Relaxed surfaces of IrAl3Re (P4/mmm)

Miller indices refer to the conventional cell with roughly a = 4.4 Å, c = 14.2 Å. A slab's termination, or an adsorbate's site, needn't be the most stable one. Unless it was free, the lattice is the bulk crystal's, which may come from another functional.

A (001) slab (12 Al, 4 Ir and 4 Re atoms), relaxed in RPBE with the first 8 atoms held:
20
Lattice="4.4572 0 0 0 4.4572 0 0 0 27.5302" pbc="T T F"
Ir 0 0 11.587
Ir 2.229 2.229 11.587
Al 2.229 0 13.092
Al 0 2.229 13.092
Ir 0 0 14.603
Re 2.229 2.229 14.598
Al 2.229 0 15.913
Al 0 2.229 15.913
Al 2.229 0 7.318
Al 0 2.229 7.318
Re 2.229 2.229 8.463
Ir 0 0 8.643
Al 2.229 0 10.101
Al 0 2.229 10.101
Al 0 0 17.45
Al 2.229 2.229 17.395
Re 2.229 0 18.803
Re 0 2.229 18.803
Al 0 0 20.123
Al 2.229 2.229 20.098

A (001) slab with CO added as an adsorbate (24 Al, 1 C, 8 Ir, 1 O and 8 Re atoms), relaxed in RPBE with the first 28 atoms held:
42
Lattice="4.4572 4.4572 0 -4.4572 4.4572 0 0 0 27.5302" pbc="T T F"
Al 0 2.229 6.068
Al -2.229 4.457 6.068
Al 2.229 4.457 6.068
Al 0 6.686 6.068
Re -2.229 2.229 7.213
Re 2.229 2.229 7.213
Ir 0 0 7.393
Ir 0 4.457 7.393
Al 0 2.229 8.851
Al -2.229 4.457 8.851
Al 2.229 4.457 8.851
Al 0 6.686 8.851
Ir 0 0 10.337
Ir -2.229 2.229 10.337
Ir 2.229 2.229 10.337
Ir 0 4.457 10.337
Al 0 2.229 11.842
Al -2.229 4.457 11.842
Al 2.229 4.457 11.842
Al 0 6.686 11.842
Re -2.229 2.229 13.348
Re 2.229 2.229 13.348
Ir 0 0 13.353
Ir 0 4.457 13.353
Al 0 2.229 14.663
Al -2.229 4.457 14.663
Al 2.229 4.457 14.663
Al 0 6.686 14.663
Al -2.229 2.301 16.19
Al -2.228 6.614 16.19
Al -4.36 4.457 16.261
Al -0.098 4.458 16.261
Re 2.228 4.458 17.339
Re 0 2.229 17.633
Re 0 6.686 17.634
Re -2.229 4.458 18.124
Al 2.228 2.439 18.923
Al 0.213 4.458 18.948
Al 4.243 4.458 18.948
Al 2.229 6.477 18.923
C -2.233 4.457 20.031
O -2.236 4.458 21.228

A (001) slab with CO added as an adsorbate (24 Al, 1 C, 8 Ir, 1 O and 8 Re atoms), relaxed in RPBE with the first 28 atoms held:
42
Lattice="4.4572 4.4572 0 -4.4572 4.4572 0 0 0 27.5302" pbc="T T F"
Al 0 0 6.157
Al -2.229 2.229 6.182
Al 2.229 2.229 6.182
Al 0 4.457 6.157
Re 0 2.229 7.477
Re -2.229 4.457 7.477
Re 2.229 4.457 7.477
Re 0 6.686 7.477
Al 0 0 8.83
Al 0 4.457 8.83
Al -2.229 2.229 8.885
Al 2.229 2.229 8.885
Al 0 2.229 10.367
Al -2.229 4.457 10.367
Al 2.229 4.457 10.367
Al 0 6.686 10.367
Ir 0 0 11.678
Re -2.229 2.229 11.683
Re 2.229 2.229 11.683
Ir 0 4.457 11.678
Al 0 2.229 13.188
Al -2.229 4.457 13.188
Al 2.229 4.457 13.188
Al 0 6.686 13.188
Ir 0 0 14.693
Ir -2.229 2.229 14.693
Ir 2.229 2.229 14.693
Ir 0 4.457 14.693
Al -0.031 2.229 16.154
Al -2.229 4.426 16.154
Al 2.229 4.488 16.154
Al 0.031 6.686 16.154
Re 2.229 2.229 17.632
Ir 0 0 17.684
Ir 0 4.457 17.684
Re -2.228 2.228 18.315
Al 0.176 2.229 18.967
Al 2.229 4.282 18.967
Al -2.229 4.633 18.967
Al -0.175 6.686 18.967
C -2.228 2.228 20.213
O -2.227 2.227 21.408

A (001) slab (24 Al, 8 Ir and 8 Re atoms), relaxed in RPBE with the first 28 atoms held:
40
Lattice="4.4572 4.4572 0 -4.4572 4.4572 0 0 0 27.5302" pbc="T T F"
Al 0 2.229 6.068
Al -2.229 4.457 6.068
Al 2.229 4.457 6.068
Al 0 6.686 6.068
Re -2.229 2.229 7.213
Re 2.229 2.229 7.213
Ir 0 0 7.393
Ir 0 4.457 7.393
Al 0 2.229 8.851
Al -2.229 4.457 8.851
Al 2.229 4.457 8.851
Al 0 6.686 8.851
Ir 0 0 10.337
Ir -2.229 2.229 10.337
Ir 2.229 2.229 10.337
Ir 0 4.457 10.337
Al 0 2.229 11.842
Al -2.229 4.457 11.842
Al 2.229 4.457 11.842
Al 0 6.686 11.842
Re -2.229 2.229 13.348
Re 2.229 2.229 13.348
Ir 0 0 13.353
Ir 0 4.457 13.353
Al 0 2.229 14.663
Al -2.229 4.457 14.663
Al 2.229 4.457 14.663
Al 0 6.686 14.663
Al 2.229 2.23 16.144
Al 2.228 6.685 16.144
Al -0.001 0 16.198
Al 0 4.458 16.199
Re 0 2.229 17.536
Re 0 6.686 17.538
Re -2.229 4.458 17.567
Re 2.228 4.458 17.567
Al -2.228 2.23 18.847
Al 2.228 2.23 18.847
Al -0.001 0.001 18.871
Al -0.001 4.458 18.872
